Relaxed surfaces of TaS3 (P21/m)

Miller indices refer to the conventional cell with roughly a = 9.5 Å, b = 3.3 Å, c = 14.7 Å, beta = 107.5°. A slab's termination, or an adsorbate's site, needn't be the most stable one. Unless it was free, the lattice is the bulk crystal's, which may come from another functional.

A (10-1) slab with C added as an adsorbate (1 C, 36 S and 12 Ta atoms), relaxed in RPBE with the first 26 atoms held:
49
Lattice="6.6987 0 0 0 14.9351 0 0 0 22.2719" pbc="T T F"
S 2.512 13.588 6.122
S 5.861 13.588 6.122
S 0.837 5.488 6.886
S 4.187 5.488 6.886
S 0.837 8.182 6.912
S 4.187 8.182 6.912
S 0.837 10.99 7.004
S 4.187 10.99 7.004
S 0.837 3.337 7.084
S 4.187 3.337 7.084
S 2.512 0.244 7.484
S 5.861 0.244 7.484
Ta 0.837 13.351 8.021
Ta 4.187 13.351 8.021
Ta 2.512 9.497 8.189
Ta 5.861 9.497 8.189
Ta 2.512 4.545 8.547
Ta 5.861 4.545 8.547
S 2.512 7.013 9.354
S 5.861 7.013 9.354
S 2.512 12.087 9.389
S 5.861 12.087 9.389
S 2.512 2.203 9.673
S 5.861 2.203 9.673
S 0.837 9.476 10.098
S 4.187 9.476 10.098
S 0.837 4.67 10.415
S 4.187 4.667 10.415
S 0.839 14.544 10.36
S 4.215 14.523 10.405
Ta 0.838 7.138 11.226
Ta 4.186 7.135 11.229
Ta 0.842 2.196 11.584
Ta 4.192 2.18 11.58
Ta 2.454 13.294 11.791
Ta 5.909 13.286 11.795
S 4.161 11.488 12.295
S 0.775 11.521 12.44
S 2.511 8.35 12.672
S 5.861 8.349 12.674
S 2.506 0.717 12.771
S 5.886 0.705 12.776
S 2.519 3.516 12.856
S 5.861 3.511 12.858
S 2.512 6.175 12.867
S 5.861 6.179 12.868
C 1.087 13.094 13.393
S 4.224 13.075 13.656
S 0.734 13.369 14.989

A (10-1) slab with O added as an adsorbate (1 O, 36 S and 12 Ta atoms), relaxed in RPBE with the first 26 atoms held:
49
Lattice="6.6987 0 0 0 14.9351 0 0 0 22.2719" pbc="T T F"
S 2.512 13.588 6.122
S 5.861 13.588 6.122
S 0.837 5.488 6.886
S 4.187 5.488 6.886
S 0.837 8.182 6.912
S 4.187 8.182 6.912
S 0.837 10.99 7.004
S 4.187 10.99 7.004
S 0.837 3.337 7.084
S 4.187 3.337 7.084
S 2.512 0.244 7.484
S 5.861 0.244 7.484
Ta 0.837 13.351 8.021
Ta 4.187 13.351 8.021
Ta 2.512 9.497 8.189
Ta 5.861 9.497 8.189
Ta 2.512 4.545 8.547
Ta 5.861 4.545 8.547
S 2.512 7.013 9.354
S 5.861 7.013 9.354
S 2.512 12.087 9.389
S 5.861 12.087 9.389
S 2.512 2.203 9.673
S 5.861 2.203 9.673
S 0.837 9.476 10.098
S 4.187 9.476 10.098
S 0.837 14.458 10.342
S 0.837 4.691 10.41
S 4.187 4.665 10.423
S 4.187 14.513 10.361
Ta 0.837 7.147 11.224
Ta 4.187 7.151 11.238
Ta 0.837 2.054 11.564
Ta 4.187 2.143 11.583
Ta 2.518 13.256 11.747
Ta 5.855 13.256 11.747
S 0.837 11.435 12.263
S 4.187 11.427 12.257
S 2.488 8.392 12.642
S 5.885 8.392 12.642
S 2.533 0.676 12.779
S 5.841 0.676 12.779
O 0.837 3.175 12.928
S 2.542 6.221 12.905
S 5.832 6.221 12.905
S 3.164 3.654 13.311
S 5.209 3.654 13.311
S 0.837 13.026 13.638
S 4.187 13.004 13.646

A (10-1) slab with O added as an adsorbate (1 O, 36 S and 12 Ta atoms), relaxed in RPBE with the first 26 atoms held:
49
Lattice="6.6987 0 0 0 14.9351 0 0 0 22.2719" pbc="T T F"
S 2.512 13.588 6.122
S 5.861 13.588 6.122
S 0.837 5.488 6.886
S 4.187 5.488 6.886
S 0.837 8.182 6.912
S 4.187 8.182 6.912
S 0.837 10.99 7.004
S 4.187 10.99 7.004
S 0.837 3.337 7.084
S 4.187 3.337 7.084
S 2.512 0.244 7.484
S 5.861 0.244 7.484
Ta 0.837 13.351 8.021
Ta 4.187 13.351 8.021
Ta 2.512 9.497 8.189
Ta 5.861 9.497 8.189
Ta 2.512 4.545 8.547
Ta 5.861 4.545 8.547
S 2.512 7.013 9.354
S 5.861 7.013 9.354
S 2.512 12.087 9.389
S 5.861 12.087 9.389
S 2.512 2.203 9.673
S 5.861 2.203 9.673
S 0.837 9.476 10.098
S 4.187 9.476 10.098
S 0.838 4.676 10.433
S 4.183 4.677 10.404
S 0.829 14.502 10.355
S 4.194 14.499 10.365
Ta 0.835 7.149 11.221
Ta 4.195 7.152 11.219
Ta 4.225 2.103 11.553
Ta 0.799 2.196 11.671
Ta 5.871 13.242 11.744
Ta 2.504 13.258 11.739
S 0.842 11.418 12.252
S 4.185 11.431 12.266
S 2.498 0.666 12.74
S 5.864 8.348 12.695
S 2.49 8.362 12.677
S 5.87 0.661 12.783
S 5.735 3.541 12.823
S 5.862 6.183 12.855
S 2.557 6.271 12.916
O 1.539 3.297 13.14
S 3.207 3.477 13.265
S 0.84 12.994 13.643
S 4.183 13.02 13.638

A (10-1) slab with O added as an adsorbate (1 O, 36 S and 12 Ta atoms), relaxed in RPBE with the first 26 atoms held:
49
Lattice="6.6987 0 0 0 14.9351 0 0 0 22.2719" pbc="T T F"
S 2.512 13.588 6.122
S 5.861 13.588 6.122
S 0.837 5.488 6.886
S 4.187 5.488 6.886
S 0.837 8.182 6.912
S 4.187 8.182 6.912
S 0.837 10.99 7.004
S 4.187 10.99 7.004
S 0.837 3.337 7.084
S 4.187 3.337 7.084
S 2.512 0.244 7.484
S 5.861 0.244 7.484
Ta 0.837 13.351 8.021
Ta 4.187 13.351 8.021
Ta 2.512 9.497 8.189
Ta 5.861 9.497 8.189
Ta 2.512 4.545 8.547
Ta 5.861 4.545 8.547
S 2.512 7.013 9.354
S 5.861 7.013 9.354
S 2.512 12.087 9.389
S 5.861 12.087 9.389
S 2.512 2.203 9.673
S 5.861 2.203 9.673
S 0.837 9.476 10.098
S 4.187 9.476 10.098
S 0.869 4.709 10.412
S 4.193 4.69 10.437
S 0.807 14.498 10.37
S 4.169 14.523 10.384
Ta 0.846 7.168 11.211
Ta 4.183 7.164 11.216
Ta 0.723 2.079 11.562
Ta 4.249 2.291 11.728
Ta 2.49 13.263 11.745
Ta 5.827 13.235 11.76
O 6.033 3.174 12.323
S 0.819 11.421 12.26
S 4.155 11.413 12.252
S 2.523 8.43 12.659
S 5.831 0.599 12.812
S 2.459 0.675 12.77
S 2.324 3.665 12.806
S 5.866 8.273 12.78
S 5.864 6.201 12.862
S 2.502 6.337 12.931
S 0.817 12.993 13.648
S 4.154 12.972 13.655
S 3.786 3.011 14.088

A (10-1) slab with CO added as an adsorbate (1 C, 1 O, 36 S and 12 Ta atoms), relaxed in RPBE with the first 26 atoms held:
50
Lattice="6.6987 0 0 0 14.9351 0 0 0 22.2719" pbc="T T F"
S 2.512 13.588 6.122
S 5.861 13.588 6.122
S 0.837 5.488 6.886
S 4.187 5.488 6.886
S 0.837 8.182 6.912
S 4.187 8.182 6.912
S 0.837 10.99 7.004
S 4.187 10.99 7.004
S 0.837 3.337 7.084
S 4.187 3.337 7.084
S 2.512 0.244 7.484
S 5.861 0.244 7.484
Ta 0.837 13.351 8.021
Ta 4.187 13.351 8.021
Ta 2.512 9.497 8.189
Ta 5.861 9.497 8.189
Ta 2.512 4.545 8.547
Ta 5.861 4.545 8.547
S 2.512 7.013 9.354
S 5.861 7.013 9.354
S 2.512 12.087 9.389
S 5.861 12.087 9.389
S 2.512 2.203 9.673
S 5.861 2.203 9.673
S 0.837 9.476 10.098
S 4.187 9.476 10.098
S 0.837 4.667 10.417
S 4.187 4.667 10.417
S 0.837 14.525 10.381
S 4.187 14.525 10.381
Ta 0.837 7.132 11.229
Ta 4.187 7.132 11.229
Ta 0.837 2.184 11.582
Ta 4.187 2.184 11.582
Ta 2.512 13.261 11.753
Ta 5.861 13.261 11.753
S 0.838 11.437 12.271
S 4.186 11.437 12.271
S 2.512 8.339 12.685
S 5.861 8.34 12.685
S 2.512 0.69 12.769
S 5.861 0.69 12.768
S 2.512 3.499 12.862
S 5.861 3.499 12.862
S 2.512 6.177 12.875
S 5.861 6.177 12.875
S 0.837 13.021 13.65
S 4.187 13.021 13.65
C 5.861 0.813 16.98
O 5.861 1.881 17.376

A (10-1) slab (18 S and 6 Ta atoms), relaxed in r2SCAN+rVV10:
24
Lattice="3.3494 0 0 0 14.9351 0 0 0 22.2406" pbc="T T F"
S 2.512 13.58 7.429
S 0.837 5.435 8.172
S 0.837 8.186 8.18
S 0.837 10.998 8.279
S 0.837 3.325 8.396
S 2.512 0.229 8.769
Ta 0.837 13.348 9.297
Ta 2.512 9.496 9.423
Ta 2.512 4.534 9.827
S 2.512 7.006 10.576
S 2.512 12.086 10.634
S 2.512 2.206 10.932
S 0.837 9.472 11.309
S 0.837 14.527 11.607
S 0.837 4.672 11.665
Ta 0.837 7.144 12.414
Ta 0.837 2.182 12.818
Ta 2.512 13.266 12.944
S 0.837 11.45 13.472
S 2.512 8.354 13.845
S 2.512 0.68 13.962
S 2.512 3.492 14.061
S 2.512 6.243 14.068
S 0.837 13.034 14.811

A (10-1) slab with H added as an adsorbate (1 H, 36 S and 12 Ta atoms), relaxed in r2SCAN+rVV10 with the first 26 atoms held:
49
Lattice="6.6987 0 0 0 14.9351 0 0 0 22.2406" pbc="T T F"
S 2.512 13.58 6.179
S 5.861 13.58 6.179
S 0.837 5.435 6.922
S 4.187 5.435 6.922
S 0.837 8.186 6.93
S 4.187 8.186 6.93
S 0.837 10.998 7.029
S 4.187 10.998 7.029
S 0.837 3.325 7.146
S 4.187 3.325 7.146
S 2.512 0.229 7.519
S 5.861 0.229 7.519
Ta 0.837 13.348 8.047
Ta 4.187 13.348 8.047
Ta 2.512 9.496 8.173
Ta 5.861 9.496 8.173
Ta 2.512 4.534 8.577
Ta 5.861 4.534 8.577
S 2.512 7.006 9.326
S 5.861 7.006 9.326
S 2.512 12.086 9.384
S 5.861 12.086 9.384
S 2.512 2.206 9.682
S 5.861 2.206 9.682
S 0.837 9.472 10.059
S 4.187 9.472 10.059
S 0.839 4.678 10.432
S 4.185 4.678 10.432
S 0.832 14.516 10.362
S 4.192 14.516 10.362
Ta 0.836 7.169 11.163
Ta 4.188 7.169 11.163
Ta 0.787 2.116 11.531
Ta 4.237 2.116 11.531
Ta 5.861 13.23 11.699
Ta 2.512 13.254 11.702
S 0.844 11.426 12.208
S 4.18 11.426 12.208
S 2.512 8.435 12.566
S 5.861 8.364 12.619
S 5.861 0.615 12.725
S 2.512 0.674 12.71
S 5.861 3.42 12.838
S 2.512 3.556 12.803
S 5.861 6.277 12.828
S 2.512 6.401 12.898
S 0.839 12.99 13.569
S 4.185 12.99 13.569
H 2.512 2.944 14.003

A (10-1) slab with H added as an adsorbate (1 H, 36 S and 12 Ta atoms), relaxed in r2SCAN+rVV10 with the first 26 atoms held:
49
Lattice="6.6987 0 0 0 14.9351 0 0 0 22.2406" pbc="T T F"
S 2.512 13.58 6.179
S 5.861 13.58 6.179
S 0.837 5.435 6.922
S 4.187 5.435 6.922
S 0.837 8.186 6.93
S 4.187 8.186 6.93
S 0.837 10.998 7.029
S 4.187 10.998 7.029
S 0.837 3.325 7.146
S 4.187 3.325 7.146
S 2.512 0.229 7.519
S 5.861 0.229 7.519
Ta 0.837 13.348 8.047
Ta 4.187 13.348 8.047
Ta 2.512 9.496 8.173
Ta 5.861 9.496 8.173
Ta 2.512 4.534 8.577
Ta 5.861 4.534 8.577
S 2.512 7.006 9.326
S 5.861 7.006 9.326
S 2.512 12.086 9.384
S 5.861 12.086 9.384
S 2.512 2.206 9.682
S 5.861 2.206 9.682
S 0.837 9.472 10.059
S 4.187 9.472 10.059
S 0.844 4.675 10.438
S 4.18 4.675 10.438
S 0.834 14.513 10.361
S 4.19 14.513 10.361
Ta 0.838 7.18 11.163
Ta 4.186 7.18 11.163
Ta 0.793 2.11 11.535
Ta 4.231 2.11 11.535
Ta 2.512 13.245 11.699
Ta 5.861 13.23 11.695
S 0.84 11.424 12.204
S 4.184 11.424 12.204
H 2.512 4.546 12.375
S 2.512 8.5 12.524
S 5.861 8.366 12.634
S 5.861 0.615 12.718
S 2.512 0.658 12.715
S 5.861 3.426 12.814
S 5.861 6.275 12.82
S 2.512 3.331 12.964
S 2.512 6.518 12.981
S 0.839 12.985 13.568
S 4.185 12.985 13.568

A (10-1) slab with N added as an adsorbate (1 N, 36 S and 12 Ta atoms), relaxed in r2SCAN+rVV10 with the first 26 atoms held:
49
Lattice="6.6987 0 0 0 14.9351 0 0 0 22.2406" pbc="T T F"
S 2.512 13.58 6.179
S 5.861 13.58 6.179
S 0.837 5.435 6.922
S 4.187 5.435 6.922
S 0.837 8.186 6.93
S 4.187 8.186 6.93
S 0.837 10.998 7.029
S 4.187 10.998 7.029
S 0.837 3.325 7.146
S 4.187 3.325 7.146
S 2.512 0.229 7.519
S 5.861 0.229 7.519
Ta 0.837 13.348 8.047
Ta 4.187 13.348 8.047
Ta 2.512 9.496 8.173
Ta 5.861 9.496 8.173
Ta 2.512 4.534 8.577
Ta 5.861 4.534 8.577
S 2.512 7.006 9.326
S 5.861 7.006 9.326
S 2.512 12.086 9.384
S 5.861 12.086 9.384
S 2.512 2.206 9.682
S 5.861 2.206 9.682
S 0.837 9.472 10.059
S 4.187 9.472 10.059
S 0.836 14.497 10.344
S 4.177 14.494 10.327
S 0.831 4.728 10.378
S 4.177 4.695 10.438
Ta 0.825 7.159 11.147
Ta 4.198 7.15 11.164
Ta 0.941 2.099 11.584
Ta 4.137 2.376 11.746
Ta 2.519 13.257 11.7
Ta 5.841 13.273 11.689
S 4.186 11.431 12.19
S 0.828 11.455 12.206
N 2.281 3.254 12.397
S 2.498 8.33 12.613
S 5.847 8.346 12.596
S 5.835 0.695 12.708
S 2.523 0.615 12.764
S 6.102 3.508 12.803
S 5.89 6.183 12.782
S 2.518 6.275 12.811
S 0.824 13.043 13.547
S 4.188 13.003 13.555
S 3.311 3.469 13.678

A (10-1) slab with N added as an adsorbate (1 N, 36 S and 12 Ta atoms), relaxed in r2SCAN+rVV10 with the first 26 atoms held:
49
Lattice="6.6987 0 0 0 14.9351 0 0 0 22.2406" pbc="T T F"
S 2.512 13.58 6.179
S 5.861 13.58 6.179
S 0.837 5.435 6.922
S 4.187 5.435 6.922
S 0.837 8.186 6.93
S 4.187 8.186 6.93
S 0.837 10.998 7.029
S 4.187 10.998 7.029
S 0.837 3.325 7.146
S 4.187 3.325 7.146
S 2.512 0.229 7.519
S 5.861 0.229 7.519
Ta 0.837 13.348 8.047
Ta 4.187 13.348 8.047
Ta 2.512 9.496 8.173
Ta 5.861 9.496 8.173
Ta 2.512 4.534 8.577
Ta 5.861 4.534 8.577
S 2.512 7.006 9.326
S 5.861 7.006 9.326
S 2.512 12.086 9.384
S 5.861 12.086 9.384
S 2.512 2.206 9.682
S 5.861 2.206 9.682
S 0.837 9.472 10.059
S 4.187 9.472 10.059
S 0.836 4.678 10.414
S 4.186 4.679 10.413
S 4.204 14.472 10.421
S 0.839 14.552 10.355
Ta 4.186 7.15 11.167
Ta 0.838 7.152 11.166
Ta 4.18 2.205 11.547
Ta 0.824 2.208 11.558
Ta 2.437 13.261 11.74
Ta 5.966 13.224 11.813
S 0.843 11.333 12.194
S 4.177 11.502 12.251
S 2.513 8.36 12.591
S 5.862 8.365 12.59
S 2.501 0.72 12.707
S 5.849 0.729 12.699
S 2.507 3.511 12.81
S 5.849 3.505 12.812
S 2.511 6.234 12.808
S 5.861 6.247 12.811
N 0.07 12.076 13.535
S 4.152 13.109 13.548
S 0.962 13.524 13.7

A (10-1) slab (36 S and 12 Ta atoms), relaxed in r2SCAN+rVV10 with the first 26 atoms held:
48
Lattice="6.6987 0 0 0 14.9351 0 0 0 22.2406" pbc="T T F"
S 2.512 13.58 6.179
S 5.861 13.58 6.179
S 0.837 5.435 6.922
S 4.187 5.435 6.922
S 0.837 8.186 6.93
S 4.187 8.186 6.93
S 0.837 10.998 7.029
S 4.187 10.998 7.029
S 0.837 3.325 7.146
S 4.187 3.325 7.146
S 2.512 0.229 7.519
S 5.861 0.229 7.519
Ta 0.837 13.348 8.047
Ta 4.187 13.348 8.047
Ta 2.512 9.496 8.173
Ta 5.861 9.496 8.173
Ta 2.512 4.534 8.577
Ta 5.861 4.534 8.577
S 2.512 7.006 9.326
S 5.861 7.006 9.326
S 2.512 12.086 9.384
S 5.861 12.086 9.384
S 2.512 2.206 9.682
S 5.861 2.206 9.682
S 0.837 9.472 10.059
S 4.187 9.472 10.059
S 0.837 4.674 10.415
S 4.186 4.674 10.414
S 0.837 14.526 10.355
S 4.186 14.526 10.356
Ta 0.837 7.142 11.167
Ta 4.187 7.142 11.167
Ta 0.839 2.184 11.566
Ta 4.188 2.184 11.566
Ta 2.512 13.266 11.695
Ta 5.861 13.266 11.696
S 0.837 11.453 12.206
S 4.187 11.453 12.206
S 2.512 8.351 12.592
S 5.861 8.351 12.592
S 2.513 0.683 12.712
S 5.862 0.683 12.712
S 2.512 3.496 12.81
S 5.861 3.496 12.81
S 2.512 6.228 12.808
S 5.861 6.229 12.808
S 0.837 13.032 13.559
S 4.187 13.031 13.559

A (10-1) slab (36 S and 12 Ta atoms), relaxed in HSE06+D4 with the first 26 atoms held:
48
Lattice="6.6987 0 0 0 14.9351 0 0 0 22.2406" pbc="T T F"
S 2.512 13.58 6.179
S 5.861 13.58 6.179
S 0.837 5.435 6.922
S 4.187 5.435 6.922
S 0.837 8.186 6.93
S 4.187 8.186 6.93
S 0.837 10.998 7.029
S 4.187 10.998 7.029
S 0.837 3.325 7.146
S 4.187 3.325 7.146
S 2.512 0.229 7.519
S 5.861 0.229 7.519
Ta 0.837 13.348 8.047
Ta 4.187 13.348 8.047
Ta 2.512 9.496 8.173
Ta 5.861 9.496 8.173
Ta 2.512 4.534 8.577
Ta 5.861 4.534 8.577
S 2.512 7.006 9.326
S 5.861 7.006 9.326
S 2.512 12.086 9.384
S 5.861 12.086 9.384
S 2.512 2.206 9.682
S 5.861 2.206 9.682
S 0.837 9.472 10.059
S 4.187 9.472 10.059
S 0.837 14.539 10.332
S 4.187 14.539 10.332
S 0.837 4.673 10.404
S 4.187 4.673 10.404
Ta 0.837 7.141 11.144
Ta 4.187 7.141 11.144
Ta 0.837 2.188 11.547
Ta 4.187 2.188 11.547
Ta 2.512 13.283 11.661
Ta 5.861 13.283 11.661
S 0.837 11.482 12.175
S 4.187 11.482 12.175
S 2.512 8.336 12.568
S 5.861 8.336 12.568
S 2.512 0.685 12.67
S 5.861 0.685 12.67
S 2.512 3.495 12.771
S 5.861 3.495 12.771
S 2.512 6.249 12.784
S 5.861 6.249 12.784
S 0.837 13.051 13.512
S 4.187 13.051 13.512

A (10-1) slab with H added as an adsorbate (1 H, 36 S and 12 Ta atoms), relaxed in HSE06+D4 with the first 26 atoms held:
49
Lattice="6.6987 0 0 0 14.9351 0 0 0 22.2406" pbc="T T F"
S 2.512 13.58 6.179
S 5.861 13.58 6.179
S 0.837 5.435 6.922
S 4.187 5.435 6.922
S 0.837 8.186 6.93
S 4.187 8.186 6.93
S 0.837 10.998 7.029
S 4.187 10.998 7.029
S 0.837 3.325 7.146
S 4.187 3.325 7.146
S 2.512 0.229 7.519
S 5.861 0.229 7.519
Ta 0.837 13.348 8.047
Ta 4.187 13.348 8.047
Ta 2.512 9.496 8.173
Ta 5.861 9.496 8.173
Ta 2.512 4.534 8.577
Ta 5.861 4.534 8.577
S 2.512 7.006 9.326
S 5.861 7.006 9.326
S 2.512 12.086 9.384
S 5.861 12.086 9.384
S 2.512 2.206 9.682
S 5.861 2.206 9.682
S 0.837 9.472 10.059
S 4.187 9.472 10.059
S 0.831 14.524 10.337
S 4.193 14.524 10.337
S 0.837 4.681 10.419
S 4.187 4.681 10.419
Ta 0.834 7.168 11.143
Ta 4.19 7.168 11.143
Ta 0.781 2.121 11.512
Ta 4.243 2.121 11.512
Ta 5.861 13.245 11.667
Ta 2.512 13.269 11.669
S 0.845 11.453 12.169
S 4.179 11.453 12.169
S 2.512 8.418 12.539
S 5.861 8.349 12.594
S 5.861 0.618 12.687
S 2.512 0.679 12.666
S 5.861 3.422 12.808
S 2.512 3.552 12.764
S 5.861 6.279 12.791
S 2.512 6.392 12.851
S 0.84 13.008 13.521
S 4.184 13.008 13.521
H 2.512 2.941 13.961

A (10-1) slab with N added as an adsorbate (1 N, 36 S and 12 Ta atoms), relaxed in HSE06+D4 with the first 26 atoms held:
49
Lattice="6.6987 0 0 0 14.9351 0 0 0 22.2406" pbc="T T F"
S 2.512 13.58 6.179
S 5.861 13.58 6.179
S 0.837 5.435 6.922
S 4.187 5.435 6.922
S 0.837 8.186 6.93
S 4.187 8.186 6.93
S 0.837 10.998 7.029
S 4.187 10.998 7.029
S 0.837 3.325 7.146
S 4.187 3.325 7.146
S 2.512 0.229 7.519
S 5.861 0.229 7.519
Ta 0.837 13.348 8.047
Ta 4.187 13.348 8.047
Ta 2.512 9.496 8.173
Ta 5.861 9.496 8.173
Ta 2.512 4.534 8.577
Ta 5.861 4.534 8.577
S 2.512 7.006 9.326
S 5.861 7.006 9.326
S 2.512 12.086 9.384
S 5.861 12.086 9.384
S 2.512 2.206 9.682
S 5.861 2.206 9.682
S 0.837 9.472 10.059
S 4.187 9.472 10.059
S 0.842 14.562 10.326
S 0.837 4.677 10.403
S 4.186 4.677 10.402
S 4.206 14.482 10.393
Ta 4.187 7.149 11.144
Ta 0.838 7.151 11.143
Ta 0.825 2.21 11.537
Ta 4.18 2.204 11.526
Ta 2.439 13.274 11.7
Ta 5.968 13.24 11.773
S 0.847 11.368 12.171
S 4.18 11.53 12.216
S 2.513 8.342 12.57
S 5.862 8.347 12.567
S 2.499 0.712 12.661
S 5.852 0.723 12.653
S 2.508 3.502 12.771
S 5.849 3.499 12.771
S 2.511 6.255 12.783
S 5.861 6.264 12.785
N 0.071 12.113 13.486
S 4.151 13.131 13.492
S 0.966 13.542 13.64

A (10-1) slab with S22 beyond the crystal's formula (58 S and 12 Ta atoms), relaxed in r2SCAN+rVV10:
70
Lattice="6.6987 0 0 0 14.9351 0 0 0 32.574" pbc="T T F"
S 1.289 5.033 8.512
S 3.734 8.189 8.713
S 6.361 11.527 8.964
S 6.035 4.852 9.296
S 4.349 11.996 9.415
S 5.645 8.204 9.571
S 2.479 5.502 10.066
S 2.45 7.602 10.164
S 0.789 12.492 10.168
S 5.827 6.421 10.561
S 4.379 13.252 10.859
S 2.516 10.283 12.585
S 5.861 10.295 12.588
S 0.838 2.191 13.326
S 4.186 2.196 13.331
S 0.831 4.922 13.373
S 4.18 4.918 13.371
S 0.838 0.077 13.542
S 0.838 7.723 13.468
S 4.193 7.72 13.47
S 4.187 0.081 13.565
S 2.514 11.883 13.9
S 5.864 11.882 13.917
Ta 0.839 10.077 14.455
Ta 4.19 10.076 14.457
Ta 2.511 6.231 14.617
Ta 5.861 6.23 14.626
Ta 2.51 1.287 14.981
Ta 5.864 1.286 14.98
S 2.51 3.749 15.754
S 5.861 3.751 15.753
S 2.514 8.829 15.809
S 5.863 8.828 15.811
S 2.513 13.887 16.071
S 5.862 13.887 16.072
S 0.837 6.213 16.502
S 4.185 6.213 16.503
S 0.838 1.414 16.821
S 4.189 1.416 16.82
S 0.836 11.272 16.763
S 4.185 11.271 16.765
Ta 0.834 3.879 17.594
Ta 4.189 3.878 17.593
Ta 0.838 13.87 17.948
Ta 4.188 13.869 17.957
Ta 2.509 10.023 18.117
Ta 5.86 10.023 18.119
S 0.835 8.218 18.657
S 4.184 8.216 18.674
S 2.511 5.084 19.009
S 5.861 5.087 19.032
S 2.506 12.38 19.104
S 5.861 12.377 19.106
S 2.519 0.246 19.203
S 5.868 0.242 19.201
S 2.513 2.969 19.243
S 5.861 2.974 19.248
S 0.838 9.805 19.986
S 4.183 9.816 19.989
S 2.319 6.847 21.715
S 0.871 13.678 22.013
S 5.91 7.607 22.406
S 4.248 12.498 22.41
S 4.219 14.598 22.508
S 1.054 11.896 23.003
S 2.35 8.104 23.159
S 0.663 0.313 23.278
S 0.338 8.572 23.61
S 2.964 11.91 23.861
S 5.409 0.131 24.062

A (10-1) slab with S8 beyond the crystal's formula (44 S and 12 Ta atoms), relaxed in r2SCAN+rVV10:
56
Lattice="6.6987 0 0 0 14.9351 0 0 0 27.4893" pbc="T T F"
S 2.955 11.941 7.373
S 2.867 10.042 7.563
S 6.026 10.832 7.619
S 4.849 9.337 7.694
S 2.512 13.611 10.043
S 5.854 13.565 10.04
S 0.84 5.43 10.792
S 4.19 5.425 10.793
S 0.838 8.191 10.791
S 4.192 8.171 10.823
S 0.839 10.998 10.905
S 4.182 10.988 10.909
S 0.841 3.322 11.022
S 4.189 3.318 11.024
S 2.509 0.231 11.427
S 5.857 0.219 11.379
Ta 0.835 13.349 11.912
Ta 4.182 13.344 11.913
Ta 2.509 9.495 12.05
Ta 5.864 9.497 12.05
Ta 2.514 4.534 12.452
Ta 5.865 4.532 12.453
S 2.514 7.005 13.198
S 5.866 7.005 13.2
S 2.507 12.09 13.255
S 5.861 12.09 13.253
S 2.513 2.209 13.563
S 5.863 2.205 13.555
S 0.839 9.474 13.932
S 4.187 9.47 13.928
S 0.833 14.525 14.237
S 4.186 14.522 14.233
S 0.841 4.674 14.29
S 4.189 4.674 14.291
Ta 0.841 7.146 15.037
Ta 4.189 7.146 15.036
Ta 0.839 2.181 15.439
Ta 4.185 2.184 15.439
Ta 2.51 13.266 15.576
Ta 5.857 13.268 15.578
S 4.182 11.447 16.062
S 0.834 11.461 16.111
S 2.516 8.357 16.468
S 5.864 8.361 16.466
S 2.515 0.681 16.583
S 5.856 0.69 16.581
S 2.512 3.487 16.699
S 5.867 3.508 16.666
S 2.515 6.248 16.697
S 5.865 6.255 16.697
S 0.831 13.048 17.449
S 4.187 13.004 17.446
S 6.548 2.337 19.795
S 1.024 0.84 19.866
S 4.565 1.634 19.931
S 4.651 14.669 20.118

A (10-1) slab with STa beyond the crystal's formula (70 S and 24 Ta atoms), relaxed in r2SCAN+rVV10:
94
Lattice="3.3494 0 0 0 29.8701 0 0 0 31.2312" pbc="T T F"
S 2.512 13.553 7.382
S 0.837 20.326 8.131
S 0.837 5.338 8.197
S 0.837 8.138 8.163
S 0.837 10.964 8.238
S 0.837 23.182 8.155
S 0.837 26.042 8.255
S 2.512 29.485 8.273
S 0.837 18.242 8.355
S 0.837 3.243 8.48
S 2.512 15.135 8.719
Ta 0.837 13.32 9.249
Ta 2.512 9.46 9.385
Ta 2.512 24.462 9.41
Ta 0.837 28.217 9.38
Ta 2.512 19.442 9.802
Ta 2.512 4.489 9.879
S 2.512 21.916 10.54
S 2.512 6.977 10.579
S 2.512 12.067 10.587
S 2.512 26.922 10.698
S 2.512 17.117 10.903
S 2.512 2.193 11.014
S 0.837 9.452 11.27
S 0.837 24.371 11.289
S 0.837 14.509 11.563
S 0.837 19.577 11.637
S 0.837 29.414 11.572
S 0.837 4.671 11.714
Ta 0.837 7.144 12.419
Ta 0.837 22.035 12.382
Ta 0.837 17.096 12.789
Ta 0.837 2.227 12.881
Ta 2.512 13.241 12.893
Ta 2.512 28.17 12.945
S 0.837 11.421 13.391
S 0.837 26.363 13.477
S 2.512 8.376 13.822
S 2.512 23.245 13.805
S 2.512 15.59 13.932
S 2.512 0.676 13.966
S 2.512 18.405 14.043
S 2.512 21.135 14.043
S 2.512 3.526 14.144
S 2.512 6.275 14.095
S 0.837 12.992 14.751
S 0.837 27.956 14.803
S 2.512 25.27 16.428
S 2.512 10.365 16.48
S 0.837 17.082 17.136
S 0.837 19.831 17.087
S 0.837 2.221 17.188
S 0.837 4.951 17.188
S 0.837 7.766 17.299
S 0.837 22.68 17.265
S 0.837 0.112 17.426
S 0.837 14.981 17.409
S 2.512 11.935 17.841
S 2.512 26.864 17.754
Ta 0.837 10.115 18.339
Ta 2.512 21.129 18.35
Ta 0.837 25.056 18.286
Ta 2.512 6.261 18.442
Ta 2.512 1.322 18.849
Ta 2.512 16.213 18.812
S 2.512 18.686 19.517
S 2.512 3.779 19.595
S 2.512 8.848 19.668
S 2.512 23.813 19.659
S 2.512 28.856 19.942
S 2.512 13.904 19.962
S 0.837 21.163 20.217
S 0.837 6.24 20.328
S 0.837 26.305 20.533
S 0.837 11.29 20.645
S 0.837 1.44 20.692
S 0.837 16.379 20.652
Ta 0.837 3.915 21.43
Ta 0.837 18.867 21.352
Ta 0.837 13.896 21.846
Ta 0.837 28.764 21.821
Ta 2.512 25.01 21.851
Ta 2.512 10.037 21.982
S 0.837 8.221 22.512
S 2.512 20.114 22.751
S 2.512 5.115 22.876
S 2.512 12.393 22.994
S 2.512 18.019 23.034
S 0.837 23.742 22.958
S 2.512 27.185 22.976
S 2.512 0.175 23.077
S 2.512 3.031 23.1
S 2.512 15.219 23.068
S 0.837 9.804 23.849
